Relaxed surfaces of RbNb16Ge4Te16 (P4/m)

Miller indices refer to the conventional cell with roughly a = 10.5 Å, c = 9.9 Å. A slab's termination, or an adsorbate's site, needn't be the most stable one. Unless it was free, the lattice is the bulk crystal's, which may come from another functional.

A (110) slab (12 Ge, 48 Nb, 3 Rb and 48 Te atoms), relaxed in r2SCAN+rVV10 with the first 29 atoms held:
111
Lattice="9.7774 0 0 0 14.7284 0 0 0 38.1951" pbc="T T F"
Nb 0 6.63 16.863
Nb 4.889 6.637 16.862
Nb 2.446 8.443 17.001
Nb 7.331 8.443 17.001
Te 0 3.822 17.32
Te 4.889 3.835 17.312
Te 2.443 11.148 17.881
Te 7.335 11.148 17.881
Nb 2.446 5.267 18.019
Nb 7.331 5.267 18.019
Nb 0 9.599 18.364
Nb 4.889 9.6 18.371
Rb 0 0 19.098
Ge 1.224 7.364 19.098
Ge 3.667 7.364 19.098
Ge 6.111 7.364 19.098
Ge 8.554 7.364 19.098
Nb 0 5.129 19.832
Nb 4.889 5.128 19.824
Nb 2.446 9.461 20.176
Nb 7.331 9.461 20.176
Te 2.443 3.581 20.314
Te 7.335 3.581 20.314
Te 0 10.906 20.875
Te 4.889 10.894 20.883
Nb 2.446 6.286 21.194
Nb 7.331 6.286 21.194
Nb 0 8.098 21.333
Nb 4.889 8.091 21.334
Te 2.443 13.559 7.855
Te 7.334 13.559 7.855
Te 0 1.843 8.131
Te 4.889 1.851 8.132
Nb 0 14.026 9.387
Nb 4.889 14.03 9.386
Nb 2.443 1.103 9.556
Nb 7.334 1.103 9.556
Te 0 11.203 9.789
Te 4.889 11.213 9.783
Te 2.441 3.804 10.48
Te 7.337 3.804 10.48
Nb 2.447 12.643 10.541
Nb 7.331 12.643 10.541
Nb 0 2.241 10.941
Nb 4.889 2.243 10.943
Ge 1.223 14.724 11.637
Ge 3.667 14.725 11.634
Ge 6.111 14.725 11.634
Ge 8.554 14.724 11.637
Nb 0 12.474 12.333
Nb 4.889 12.475 12.326
Rb 0 7.168 12.446
Nb 2.448 2.079 12.744
Nb 7.329 2.079 12.744
Te 2.441 10.923 12.817
Te 7.336 10.923 12.817
Te 0 3.502 13.488
Te 4.889 3.499 13.481
Nb 2.446 13.617 13.717
Nb 7.332 13.617 13.717
Nb 0 0.695 13.882
Nb 4.889 0.69 13.88
Te 4.889 12.889 15.138
Te 0 12.896 15.152
Te 2.443 6.141 15.314
Te 7.335 6.141 15.314
Te 2.444 1.161 15.439
Te 7.333 1.161 15.439
Te 4.889 9.15 15.566
Te 0 9.16 15.566
Te 0 5.568 22.629
Te 4.889 5.579 22.629
Te 2.444 13.567 22.756
Te 7.333 13.567 22.756
Te 2.443 8.587 22.881
Te 7.335 8.587 22.881
Te 0 1.832 23.044
Te 4.889 1.84 23.057
Nb 0 14.033 24.313
Nb 4.889 14.038 24.315
Nb 2.446 1.111 24.478
Nb 7.332 1.111 24.478
Te 0 11.227 24.707
Te 4.889 11.229 24.714
Te 2.441 3.806 25.378
Te 7.336 3.806 25.378
Nb 2.448 12.65 25.451
Nb 7.329 12.65 25.451
Rb 0 7.561 25.749
Nb 0 2.254 25.862
Nb 4.889 2.254 25.869
Ge 1.223 0.004 26.559
Ge 3.667 0.003 26.561
Ge 6.111 0.003 26.561
Ge 8.554 0.004 26.559
Nb 0 12.488 27.255
Nb 4.889 12.485 27.252
Nb 2.447 2.086 27.654
Nb 7.331 2.086 27.654
Te 2.441 10.925 27.715
Te 7.337 10.925 27.715
Te 0 3.525 28.406
Te 4.889 3.515 28.412
Nb 2.443 13.625 28.639
Nb 7.334 13.625 28.639
Nb 0 0.703 28.808
Nb 4.889 0.698 28.81
Te 0 12.885 30.064
Te 4.889 12.878 30.063
Te 2.443 1.169 30.34
Te 7.334 1.169 30.34

A (210) slab (12 Ge, 48 Nb, 3 Rb and 48 Te atoms), relaxed in r2SCAN+rVV10 with the first 62 atoms held:
111
Lattice="9.7774 0 0 0 23.2877 0 0 0 33.1628" pbc="T T F"
Te 2.443 11.686 12.608
Te 7.335 11.686 12.608
Nb 2.446 19.273 13.572
Nb 7.331 19.273 13.572
Nb 2.446 22.607 13.61
Nb 7.331 22.607 13.61
Te 0 8.846 13.775
Te 4.889 8.86 13.771
Te 0 14.451 13.783
Te 4.889 14.454 13.798
Nb 0 11.654 14.229
Nb 4.889 11.661 14.23
Rb 0 4.658 14.253
Nb 0 20.948 14.276
Nb 4.889 20.941 14.275
Te 0 0.469 14.731
Te 4.889 0.455 14.734
Te 4.889 18.149 14.708
Te 0 18.152 14.722
Nb 2.446 9.996 14.895
Nb 7.331 9.996 14.895
Nb 2.446 13.33 14.933
Nb 7.331 13.33 14.933
Te 2.443 20.916 15.898
Te 7.335 20.916 15.898
Te 2.443 7.67 16.539
Te 7.335 7.67 16.539
Nb 0 9.291 16.571
Nb 4.889 9.293 16.564
Ge 1.224 11.644 16.581
Ge 3.667 11.644 16.581
Ge 6.111 11.644 16.581
Ge 8.554 11.644 16.581
Nb 0 13.996 16.592
Nb 4.889 13.995 16.599
Te 2.443 15.618 16.624
Te 7.335 15.618 16.624
Te 2.443 2.371 17.265
Te 7.335 2.371 17.265
Nb 2.446 9.958 18.23
Nb 7.331 9.958 18.23
Nb 2.446 13.292 18.268
Nb 7.331 13.292 18.268
Te 0 5.135 18.441
Te 0 22.818 18.432
Te 4.889 22.833 18.429
Te 4.889 5.139 18.455
Nb 0 2.339 18.887
Nb 4.889 2.346 18.888
Nb 0 11.633 18.934
Nb 4.889 11.626 18.933
Rb 0 18.63 18.91
Te 0 8.837 19.38
Te 4.889 8.834 19.365
Te 0 14.442 19.388
Te 4.889 14.428 19.392
Nb 2.446 0.681 19.553
Nb 7.331 0.681 19.553
Nb 2.446 4.015 19.591
Nb 7.331 4.015 19.591
Te 2.443 11.601 20.555
Te 7.335 11.601 20.555
Te 2.443 21.002 7.963
Te 7.334 21.002 7.963
Te 0 0.501 9.137
Te 4.889 0.508 9.142
Te 0 18.172 9.079
Te 4.889 18.182 9.09
Nb 0 20.984 9.566
Nb 4.889 20.987 9.568
Nb 2.449 19.317 10.247
Nb 7.328 19.317 10.247
Rb 0 14.604 10.296
Nb 2.443 22.65 10.275
Nb 7.334 22.65 10.275
Nb 0 0.026 11.935
Nb 4.889 0.025 11.94
Te 2.445 16.986 11.894
Te 7.332 16.986 11.894
Nb 0 18.616 11.903
Nb 4.889 18.615 11.897
Ge 1.224 20.965 11.924
Ge 3.667 20.966 11.924
Ge 6.11 20.966 11.924
Ge 8.554 20.965 11.924
Te 2.441 1.656 11.976
Te 7.336 1.656 11.976
Ge 1.223 2.326 21.241
Ge 3.667 2.326 21.243
Ge 6.111 2.326 21.243
Ge 8.554 2.326 21.241
Te 2.442 21.628 21.18
Te 7.336 21.628 21.18
Nb 0 23.261 21.226
Nb 4.889 23.261 21.222
Nb 0 4.682 21.259
Nb 4.889 4.68 21.264
Te 2.443 6.289 21.276
Te 7.335 6.289 21.276
Nb 2.444 0.63 22.886
Nb 7.334 0.63 22.886
Nb 2.444 3.969 22.923
Nb 7.333 3.969 22.923
Nb 0 2.295 23.597
Nb 4.889 2.294 23.597
Te 0 22.774 24.02
Te 4.889 22.771 24.016
Te 0 5.097 24.065
Te 4.889 5.096 24.07
Te 2.444 2.275 25.199
Te 7.333 2.275 25.199

A (120) slab (12 Ge, 48 Nb, 3 Rb and 48 Te atoms), relaxed in r2SCAN+rVV10 with the first 66 atoms held:
111
Lattice="9.7774 0 0 0 23.2877 0 0 0 33.0603" pbc="T T F"
Te 0 20.224 12.439
Te 4.889 20.215 12.45
Te 0 2.895 12.608
Te 4.889 2.907 12.617
Nb 0 14.413 13.276
Nb 4.889 14.41 13.269
Te 2.443 23.266 13.326
Te 7.335 23.266 13.326
Nb 0 17.704 13.761
Nb 4.889 17.698 13.764
Nb 2.446 2.689 14.2
Nb 7.331 2.689 14.2
Te 2.443 5.533 14.18
Te 7.335 5.533 14.18
Rb 0 9.315 14.201
Te 2.443 13.097 14.223
Te 7.335 13.097 14.223
Nb 2.446 15.941 14.203
Nb 7.331 15.941 14.203
Nb 0 0.926 14.642
Nb 4.889 0.932 14.639
Nb 0 4.217 15.127
Nb 4.889 4.22 15.133
Te 2.443 18.652 15.077
Te 7.335 18.652 15.077
Te 0 15.735 15.795
Te 4.889 15.723 15.786
Te 0 21.694 15.964
Te 4.889 21.703 15.952
Nb 2.446 -0.002 16.17
Nb 7.331 -0.002 16.17
Ge 1.224 2.329 16.53
Ge 3.667 2.329 16.53
Ge 6.111 2.329 16.53
Ge 8.554 2.329 16.53
Nb 2.446 4.659 16.89
Nb 7.331 4.659 16.89
Te 4.889 6.242 17.108
Te 0 6.251 17.097
Te 0 12.21 17.265
Te 4.889 12.222 17.274
Nb 0 0.441 17.933
Nb 4.889 0.437 17.927
Te 2.443 9.293 17.983
Te 7.335 9.293 17.983
Nb 0 3.732 18.418
Nb 4.889 3.725 18.421
Te 2.443 14.848 18.837
Te 7.335 14.848 18.837
Nb 2.446 1.969 18.86
Nb 7.331 1.969 18.86
Nb 2.446 12.004 18.857
Nb 7.331 12.004 18.857
Rb 0 18.63 18.859
Te 2.443 22.412 18.881
Te 7.335 22.412 18.881
Nb 0 10.241 19.3
Nb 4.889 10.247 19.296
Te 2.443 4.679 19.735
Te 7.335 4.679 19.735
Nb 0 13.532 19.785
Nb 4.889 13.535 19.791
Te 4.889 1.751 20.443
Te 0 1.762 20.453
Te 0 7.721 20.621
Te 4.889 7.731 20.61
Te 0 16.883 7.948
Te 4.889 16.896 7.948
Te 2.443 13.953 8.681
Te 7.335 13.953 8.681
Nb 2.443 16.659 9.54
Nb 7.335 16.659 9.54
Te 2.44 19.516 9.519
Te 7.337 19.516 9.519
Nb 0 14.897 9.978
Nb 4.889 14.905 9.975
Rb 0 23.064 10.433
Nb 0 18.186 10.468
Nb 4.889 18.19 10.474
Te 0 12.36 11.295
Te 4.889 12.378 11.28
Nb 2.448 13.979 11.52
Nb 7.329 13.979 11.52
Ge 1.223 16.302 11.872
Ge 3.667 16.303 11.871
Ge 6.11 16.303 11.871
Ge 8.554 16.302 11.872
Nb 2.449 18.632 12.228
Nb 7.328 18.632 12.228
Nb 2.444 9.311 20.83
Nb 7.334 9.311 20.83
Ge 1.223 11.643 21.191
Ge 3.667 11.641 21.192
Ge 6.111 11.641 21.192
Ge 8.555 11.643 21.191
Nb 2.448 13.971 21.538
Nb 7.329 13.971 21.538
Te 0 15.592 21.757
Te 4.889 15.574 21.771
Nb 0 9.755 22.594
Nb 4.889 9.756 22.593
Nb 0 13.059 23.081
Nb 4.889 13.051 23.084
Te 2.445 8.457 23.538
Te 7.333 8.457 23.538
Nb 2.444 11.3 23.52
Nb 7.333 11.3 23.52
Te 2.442 14.009 24.374
Te 7.335 14.009 24.374
Te 0 11.071 25.108
Te 4.889 11.064 25.112

A (112) slab (20 Ge, 80 Nb, 5 Rb and 80 Te atoms), relaxed in r2SCAN+rVV10:
185
Lattice="14.7284 0 0 0 17.6784 0 0 0 40.4468" pbc="T T F"
Te 1.139 0.695 7.817
Nb 13.593 17.507 9.105
Te 11.091 16.327 9.228
Nb 2.183 16.642 9.694
Te 5.851 11.116 10.091
Te 12.858 2.244 10.195
Te 3.651 14.455 10.527
Ge 0 15.963 10.731
Nb 0.69 1.048 10.852
Nb 8.219 9.875 10.936
Ge 7.361 7.359 10.98
Nb 12.546 14.741 10.958
Te 3.579 0.848 11.147
Te 10.959 9.371 11.259
Nb 5.255 8.847 11.625
Nb 1.153 13.887 11.555
Nb 12.525 17.462 11.696
Te 13.592 12.38 11.938
Te 1.167 3.74 12.009
Te 8.863 12.483 12.017
Nb 2.208 16.331 12.475
Nb 9.474 7.405 12.599
Te 3.744 6.88 12.934
Nb 6.45 11.245 12.871
Nb 13.628 2.313 12.974
Ge -0.001 17.541 13.036
Ge 7.361 8.792 13.113
Te 3.698 10.684 13.216
Te 11.167 15.428 13.237
Rb 7.507 17.055 13.24
Nb 6.478 6.377 13.291
Nb 14.041 15.071 13.321
Nb 2.063 1.509 13.522
Te 10.913 1.566 13.472
Nb 9.521 10.214 13.568
Te 8.851 5.115 14.105
Te 5.796 13.86 14.12
Te 12.888 4.868 14.183
Te 1.857 14.022 14.204
Nb 5.189 8.689 14.587
Nb 12.663 17.374 14.745
Te 3.811 17.311 14.786
Nb 0.701 3.844 14.903
Te 11.021 8.218 14.895
Nb 8.237 12.627 14.927
Ge 14.727 1.274 15.114
Te 3.511 3.492 15.107
Ge 7.359 10.142 15.12
Nb 8.282 7.647 15.284
Te 11.02 12.123 15.282
Nb 1.101 16.578 15.286
Nb 5.183 11.545 15.651
Nb 12.481 2.556 15.777
Te 5.878 6.408 16.11
Te 1.172 6.483 16.088
Te 8.803 15.25 16.158
Te 13.566 15.128 16.256
Nb 2.252 1.401 16.551
Nb 9.542 10.087 16.616
Rb 14.481 10.923 16.858
Nb 13.624 5.048 17.016
Te 3.704 9.533 17.005
Nb 6.409 13.97 17
Te 11.23 0.445 17.176
Ge 0.003 2.646 17.158
Ge 7.364 11.493 17.16
Nb 6.487 9.003 17.343
Nb 14.037 0.112 17.415
Te 3.666 13.359 17.401
Te 10.93 4.304 17.545
Nb 2.085 4.233 17.563
Nb 9.521 12.966 17.664
Te 1.84 16.741 18.102
Te 8.92 7.781 18.172
Te 5.774 16.546 18.219
Te 12.898 7.598 18.268
Nb 5.207 11.381 18.718
Te 3.801 2.358 18.848
Nb 12.647 2.404 18.793
Nb 0.705 6.543 18.972
Te 11.065 10.971 18.967
Nb 8.216 15.349 19.021
Ge 0 4.001 19.201
Te 3.517 6.197 19.208
Ge 7.365 12.846 19.201
Nb 1.104 1.59 19.335
Te 10.994 14.844 19.345
Nb 8.317 10.379 19.383
Nb 12.483 5.264 19.832
Nb 5.173 14.231 19.753
Te 1.173 9.19 20.142
Te 8.795 0.278 20.229
Rb 7.364 4.68 20.223
Te 5.934 9.082 20.217
Te 13.555 0.17 20.305
Nb 2.246 4.096 20.614
Nb 9.555 12.808 20.693
Nb 13.624 7.769 21.112
Te 3.734 12.194 21.101
Nb 6.411 16.66 21.064
Te 11.211 3.163 21.239
Ge 0 5.359 21.246
Ge 7.363 14.192 21.246
Nb 6.513 11.689 21.426
Nb 14.024 2.817 21.475
Te 3.663 16.067 21.48
Te 10.927 7.002 21.599
Nb 2.081 6.956 21.654
Nb 9.521 15.657 21.729
Te 1.83 1.762 22.179
Te 8.955 10.493 22.228
Te 5.809 1.579 22.275
Te 12.888 10.297 22.344
Nb 5.207 14.072 22.783
Te 3.799 5.056 22.902
Nb 12.643 5.127 22.884
Nb 0.691 9.248 23.032
Te 11.063 13.679 23.046
Nb 8.241 0.357 23.104
Ge 14.726 6.714 23.289
Te 3.498 8.915 23.271
Ge 7.364 15.545 23.286
Nb 1.104 4.312 23.43
Nb 8.319 13.068 23.447
Te 11.024 17.505 23.442
Rb 0.247 16.116 23.589
Nb 5.186 16.952 23.831
Nb 12.476 7.959 23.896
Te 1.163 11.91 24.191
Te 8.85 2.952 24.337
Te 5.926 11.788 24.289
Te 13.557 2.877 24.358
Nb 2.247 6.804 24.67
Nb 9.545 15.494 24.796
Nb 6.446 1.713 25.163
Nb 13.627 10.46 25.161
Te 3.709 14.916 25.164
Te 11.218 5.868 25.34
Ge 0.002 8.086 25.333
Ge 7.369 16.896 25.327
Nb 14.027 5.516 25.544
Nb 6.491 14.412 25.52
Te 3.707 1.142 25.552
Nb 2.065 9.664 25.702
Te 10.917 9.727 25.661
Nb 9.54 0.671 25.86
Te 12.872 13.016 26.243
Te 5.877 4.245 26.342
Te 1.841 4.492 26.264
Te 8.933 13.178 26.327
Nb 12.666 7.851 26.925
Nb 5.207 16.824 26.879
Te 3.816 7.793 26.975
Nb 0.687 11.967 27.126
Nb 8.25 2.983 27.156
Rb 7.221 9.983 27.206
Te 3.562 11.61 27.21
Te 11.03 16.354 27.23
Ge 7.367 0.568 27.334
Ge 0.001 9.497 27.411
Te 10.985 2.48 27.513
Nb 1.1 7.046 27.473
Nb 8.279 15.794 27.576
Nb 5.255 1.955 27.847
Nb 12.521 10.707 27.971
Te 13.561 5.62 28.438
Te 5.866 14.555 28.429
Te 1.136 14.659 28.508
Nb 9.473 0.513 28.822
Nb 2.203 9.576 28.75
Nb 13.575 13.151 28.892
Te 3.769 17.668 29.188
Te 11.15 8.511 29.3
Ge 7.368 2 29.467
Nb 2.182 12.297 29.488
Nb 6.509 17.163 29.511
Nb 14.039 8.312 29.595
Ge 0 11.075 29.716
Te 11.077 12.583 29.919
Te 1.87 7.116 30.252
Te 8.877 15.923 30.356
Nb 12.546 10.396 30.752
Te 3.637 10.711 31.219
Nb 1.136 9.532 31.342
Te 13.589 8.665 32.63

A (001) slab (8 Ge, 32 Nb, 2 Rb and 32 Te atoms), relaxed in r2SCAN+rVV10 with the first 37 atoms held:
74
Lattice="10.4146 0 0 0 10.4146 0 0 0 34.2331" pbc="T T F"
Rb 0 0 12.839
Te 3.96 1.445 12.839
Nb 6.269 3.108 12.839
Te 8.969 3.96 12.839
Nb 3.108 4.146 12.839
Nb 7.307 6.269 12.839
Te 1.445 6.455 12.839
Nb 4.146 7.307 12.839
Te 6.455 8.969 12.839
Ge 5.207 5.207 14.062
Te 7.022 1.672 15.281
Nb 4.487 2.962 15.285
Te 1.672 3.392 15.281
Nb 7.453 4.487 15.285
Nb 2.962 5.927 15.285
Te 8.743 7.022 15.281
Nb 5.927 7.453 15.285
Te 3.392 8.743 15.281
Ge 5.207 5.207 16.506
Te 3.974 1.449 17.727
Nb 6.274 3.112 17.727
Te 8.966 3.974 17.727
Nb 3.112 4.14 17.727
Nb 7.302 6.274 17.727
Te 1.449 6.44 17.727
Nb 4.14 7.302 17.727
Te 6.44 8.966 17.727
Ge 5.207 5.207 18.949
Te 7.022 1.672 20.174
Nb 4.487 2.962 20.17
Te 1.672 3.392 20.174
Nb 7.453 4.487 20.17
Nb 2.962 5.927 20.17
Te 8.743 7.022 20.174
Nb 5.927 7.453 20.17
Te 3.392 8.743 20.174
Ge 5.207 5.207 21.393
Te 3.967 1.607 7.682
Te 8.807 3.967 7.682
Te 1.607 6.448 7.682
Te 6.448 8.807 7.682
Nb 6.292 2.993 8.239
Nb 2.993 4.122 8.239
Nb 7.422 6.292 8.239
Nb 4.122 7.422 8.239
Ge 5.207 5.207 8.746
Nb 4.478 3.014 10.374
Nb 7.401 4.478 10.374
Nb 3.014 5.937 10.374
Nb 5.937 7.401 10.374
Te 7.014 1.587 10.493
Te 1.587 3.401 10.493
Te 8.828 7.014 10.493
Te 3.401 8.828 10.493
Ge 5.207 5.207 11.537
Te 3.991 1.447 22.654
Nb 6.28 3.116 22.653
Te 8.967 3.991 22.654
Nb 3.116 4.134 22.653
Nb 7.299 6.28 22.653
Te 1.447 6.423 22.654
Nb 4.134 7.299 22.653
Te 6.423 8.967 22.654
Rb 0 0 22.9
Ge 5.207 5.207 23.816
Te 7.039 1.731 25.039
Nb 4.533 3.012 24.997
Te 1.731 3.375 25.039
Nb 7.402 4.533 24.997
Nb 3.012 5.881 24.997
Te 8.684 7.039 25.039
Nb 5.881 7.402 24.997
Te 3.375 8.684 25.039
Ge 5.207 5.207 26.37

A (102) slab (12 Ge, 48 Nb, 3 Rb and 48 Te atoms), relaxed in r2SCAN+rVV10 with the first 49 atoms held:
111
Lattice="10.4146 0 0 0 23.0098 0 0 0 30.0659" pbc="T T F"
Te 3.392 1.603 12.379
Te 3.392 13.107 12.375
Nb 6.269 6.968 12.559
Nb 6.274 18.477 12.557
Ge 5.207 9.388 12.774
Ge 5.207 20.893 12.773
Nb 5.927 0.434 12.924
Nb 5.927 11.94 12.927
Te 8.743 0.046 13.11
Te 8.743 11.549 13.106
Te 3.96 5.463 13.265
Te 3.974 16.971 13.264
Nb 2.962 10.56 13.575
Nb 2.962 22.063 13.572
Rb 0 4.155 13.879
Nb 7.453 9.256 14.187
Nb 7.453 20.759 14.184
Te 6.455 2.846 14.494
Te 6.44 14.348 14.495
Te 1.672 8.263 14.649
Te 1.672 19.77 14.652
Nb 4.487 7.875 14.835
Nb 4.487 19.379 14.832
Ge 5.207 10.427 14.986
Ge 5.207 21.931 14.984
Nb 4.146 1.341 15.2
Nb 4.14 12.842 15.202
Te 7.022 6.706 15.38
Te 7.022 18.212 15.383
Nb 7.307 0.402 15.641
Te 1.445 0.57 15.562
Nb 7.302 11.912 15.639
Te 1.449 12.062 15.568
Nb 3.112 9.98 16.545
Nb 3.108 21.49 16.543
Te 8.966 9.83 16.616
Te 8.969 21.321 16.622
Te 3.392 3.679 16.801
Te 3.392 15.186 16.804
Nb 6.274 9.049 16.982
Nb 6.269 20.55 16.984
Ge 5.207 11.465 17.198
Ge 5.207 22.971 17.2
Nb 5.927 14.016 17.349
Nb 5.927 2.513 17.352
Te 8.743 2.122 17.532
Te 8.743 13.628 17.535
Te 3.974 7.544 17.689
Te 3.96 19.045 17.69
Te 3.572 10.796 7.752
Te 3.568 22.292 7.751
Te 8.672 9.25 8.523
Te 8.673 20.763 8.516
Nb 6.038 10.054 8.744
Nb 6.037 21.565 8.742
Nb 2.909 8.676 9.378
Nb 2.909 20.173 9.377
Te 1.808 6.195 9.915
Te 1.806 17.687 9.928
Te 6.498 0.87 10.134
Nb 7.573 7.253 10.07
Te 6.5 12.375 10.133
Nb 7.58 18.77 10.064
Ge 5.239 8.184 10.213
Ge 5.243 19.689 10.206
Nb 4.463 5.853 10.641
Nb 4.471 17.358 10.64
Te 6.949 4.636 10.702
Te 6.962 16.141 10.692
Nb 4.202 10.721 10.782
Nb 4.2 22.221 10.78
Nb 7.276 9.793 11.238
Te 1.402 10.065 11.203
Nb 7.277 21.299 11.238
Te 1.402 21.562 11.203
Nb 3.164 7.94 12.076
Nb 3.17 19.44 12.074
Te 9.058 7.753 12.328
Te 9.062 19.255 12.327
Rb 10.115 15.113 12.749
Rb 10.051 17.973 17.815
Nb 2.971 1.156 18.012
Nb 2.976 12.672 18.009
Nb 7.449 11.346 18.63
Nb 7.444 22.847 18.634
Te 6.462 4.856 18.883
Te 6.499 16.368 18.885
Te 1.678 10.417 19.099
Te 1.678 21.904 19.102
Nb 4.472 9.981 19.27
Nb 4.479 21.484 19.272
Ge 5.206 1.002 19.378
Ge 5.207 12.504 19.377
Nb 4.197 3.362 19.583
Nb 4.22 14.88 19.573
Te 6.987 8.828 19.845
Te 6.994 20.318 19.848
Nb 7.257 2.426 20.015
Te 1.523 2.644 19.964
Nb 7.266 13.916 20.019
Te 1.53 14.189 19.959
Nb 3.177 0.577 20.907
Nb 3.167 12.092 20.897
Te 8.907 0.392 21.014
Te 8.91 11.886 21.016
Nb 6.218 11.167 21.331
Nb 6.222 22.679 21.333
Ge 5.214 2.103 21.698
Ge 5.216 13.609 21.692
Te 3.965 9.66 22.052
Te 3.978 21.154 22.056

A (102) slab (20 Ge, 80 Nb, 5 Rb and 80 Te atoms), relaxed in r2SCAN+rVV10 with the first 49 atoms held:
185
Lattice="10.4146 0 0 0 23.0098 0 0 0 38.9167" pbc="T T F"
Te 3.392 3.679 16.801
Te 3.392 15.186 16.804
Nb 6.274 9.049 16.982
Nb 6.269 20.55 16.984
Ge 5.207 11.465 17.198
Ge 5.207 22.971 17.2
Nb 5.927 14.016 17.349
Nb 5.927 2.513 17.352
Te 8.743 2.122 17.532
Te 8.743 13.628 17.535
Te 3.974 7.544 17.689
Te 3.96 19.045 17.69
Nb 2.962 1.132 18
Nb 2.962 12.636 17.997
Rb 0 17.737 18.305
Nb 7.453 11.332 18.609
Nb 7.453 22.838 18.612
Te 6.44 4.921 18.92
Te 6.455 16.428 18.919
Te 1.672 10.342 19.078
Te 1.672 21.846 19.074
Nb 4.487 9.951 19.257
Nb 4.487 21.458 19.26
Ge 5.207 0.999 19.411
Ge 5.207 12.503 19.41
Nb 4.14 3.415 19.627
Nb 4.146 14.924 19.625
Te 7.022 8.785 19.809
Te 7.022 20.288 19.805
Te 1.449 2.635 19.993
Te 1.445 14.153 19.987
Nb 7.302 2.484 20.064
Nb 7.307 13.984 20.066
Te 8.966 0.402 21.041
Nb 3.112 0.552 20.971
Te 8.969 11.894 21.048
Nb 3.108 12.062 20.968
Te 3.392 5.758 21.229
Te 3.392 17.261 21.226
Nb 6.269 11.123 21.409
Nb 6.274 22.632 21.408
Ge 5.207 2.037 21.623
Ge 5.207 13.543 21.625
Nb 5.927 4.589 21.774
Nb 5.927 16.095 21.778
Te 8.743 4.201 21.96
Te 8.743 15.704 21.957
Te 3.96 9.618 22.116
Te 3.974 21.126 22.114
Te 3.544 10.706 7.753
Te 3.532 22.158 7.76
Te 8.656 9.148 8.527
Te 8.66 20.645 8.53
Nb 6.018 9.96 8.734
Nb 6.015 21.44 8.739
Nb 2.863 8.603 9.4
Nb 2.862 20.06 9.415
Te 1.748 6.141 10.001
Te 6.484 0.767 10.108
Nb 7.543 7.17 10.096
Te 6.499 12.293 10.108
Te 1.754 17.589 10.051
Nb 7.56 18.671 10.103
Ge 5.198 8.079 10.178
Ge 5.204 19.552 10.183
Te 6.883 4.572 10.783
Nb 4.388 5.774 10.768
Nb 4.187 10.672 10.755
Te 6.928 16.062 10.807
Nb 4.415 17.243 10.792
Nb 4.181 22.143 10.757
Nb 7.278 9.735 11.219
Te 1.393 10.04 11.218
Nb 7.279 21.225 11.224
Te 1.394 21.5 11.229
Nb 3.135 7.9 12.11
Nb 3.147 19.369 12.124
Te 3.418 1.571 12.326
Te 9.029 7.709 12.347
Te 3.424 13.113 12.32
Te 9.041 19.211 12.359
Nb 6.223 6.955 12.558
Nb 6.24 18.447 12.57
Ge 5.208 9.321 12.694
Ge 5.21 20.808 12.701
Nb 5.931 0.373 12.927
Nb 5.932 11.895 12.925
Rb 10.186 15.119 12.958
Te 8.75 0.011 13.114
Te 8.754 11.517 13.109
Te 3.896 5.447 13.449
Te 3.925 16.931 13.474
Nb 2.992 10.557 13.566
Nb 2.989 22.035 13.573
Nb 7.428 9.244 14.203
Nb 7.427 20.744 14.208
Rb 10.213 3.838 14.278
Te 6.452 2.83 14.471
Te 6.468 14.345 14.481
Te 1.666 8.288 14.666
Te 1.668 19.758 14.681
Nb 4.488 7.894 14.844
Nb 4.498 19.387 14.853
Ge 5.207 10.413 14.96
Ge 5.204 21.911 14.963
Nb 4.151 1.332 15.195
Nb 4.156 12.845 15.194
Te 7.014 6.688 15.405
Te 7.033 18.185 15.42
Te 1.452 0.557 15.549
Te 1.455 12.083 15.549
Nb 7.305 0.391 15.647
Nb 7.305 11.904 15.646
Te 8.968 9.824 16.623
Nb 3.113 9.992 16.551
Te 8.973 21.317 16.631
Nb 3.115 21.494 16.558
Rb 10.112 8.3 22.278
Nb 2.957 3.216 22.415
Nb 2.963 14.726 22.416
Nb 7.447 1.894 23.035
Nb 7.449 13.403 23.038
Te 6.492 18.495 23.33
Te 6.492 6.987 23.351
Te 1.655 0.93 23.489
Te 1.663 12.444 23.493
Nb 4.468 0.524 23.681
Nb 4.47 12.034 23.686
Ge 5.2 3.075 23.838
Ge 5.202 14.581 23.838
Nb 4.169 17.014 24.042
Nb 4.164 5.506 24.052
Te 6.996 10.86 24.238
Te 6.994 22.356 24.231
Te 1.451 4.76 24.392
Te 1.46 16.272 24.392
Nb 7.315 4.529 24.508
Nb 7.313 16.046 24.491
Nb 3.089 2.654 25.391
Nb 3.093 14.174 25.392
Te 8.953 2.413 25.488
Te 8.954 13.943 25.477
Te 3.475 7.862 25.687
Te 3.498 19.401 25.651
Nb 6.234 1.68 25.843
Nb 6.248 13.201 25.844
Ge 5.212 15.631 26.04
Ge 5.202 4.112 26.05
Rb 10.284 21.491 26.094
Nb 5.971 6.655 26.242
Nb 5.991 18.181 26.215
Te 8.783 17.726 26.434
Te 3.904 0.188 26.541
Te 8.759 6.202 26.461
Te 3.924 11.721 26.545
Nb 2.995 16.881 26.843
Nb 2.976 5.335 26.864
Nb 7.427 3.941 27.515
Nb 7.445 15.474 27.503
Te 6.516 8.983 27.786
Te 6.587 20.517 27.751
Te 1.647 3.083 27.924
Te 1.659 14.642 27.922
Nb 4.438 2.625 28.126
Nb 4.443 14.164 28.123
Ge 5.202 5.136 28.241
Ge 5.218 16.673 28.222
Nb 4.273 19.071 28.414
Nb 4.223 7.513 28.452
Te 6.931 1.42 28.706
Te 6.934 12.965 28.709
Te 1.533 6.83 28.81
Te 1.562 18.425 28.778
Nb 7.268 6.53 28.908
Nb 7.299 18.051 28.892
Nb 3.147 4.731 29.75
Nb 3.154 16.296 29.726
Te 8.882 4.466 29.907
Te 8.905 15.992 29.895
Nb 6.184 3.773 30.199
Nb 6.199 15.32 30.188
Ge 5.225 17.773 30.537
Ge 5.203 6.218 30.564
Te 3.909 2.285 30.9
Te 3.911 13.859 30.898
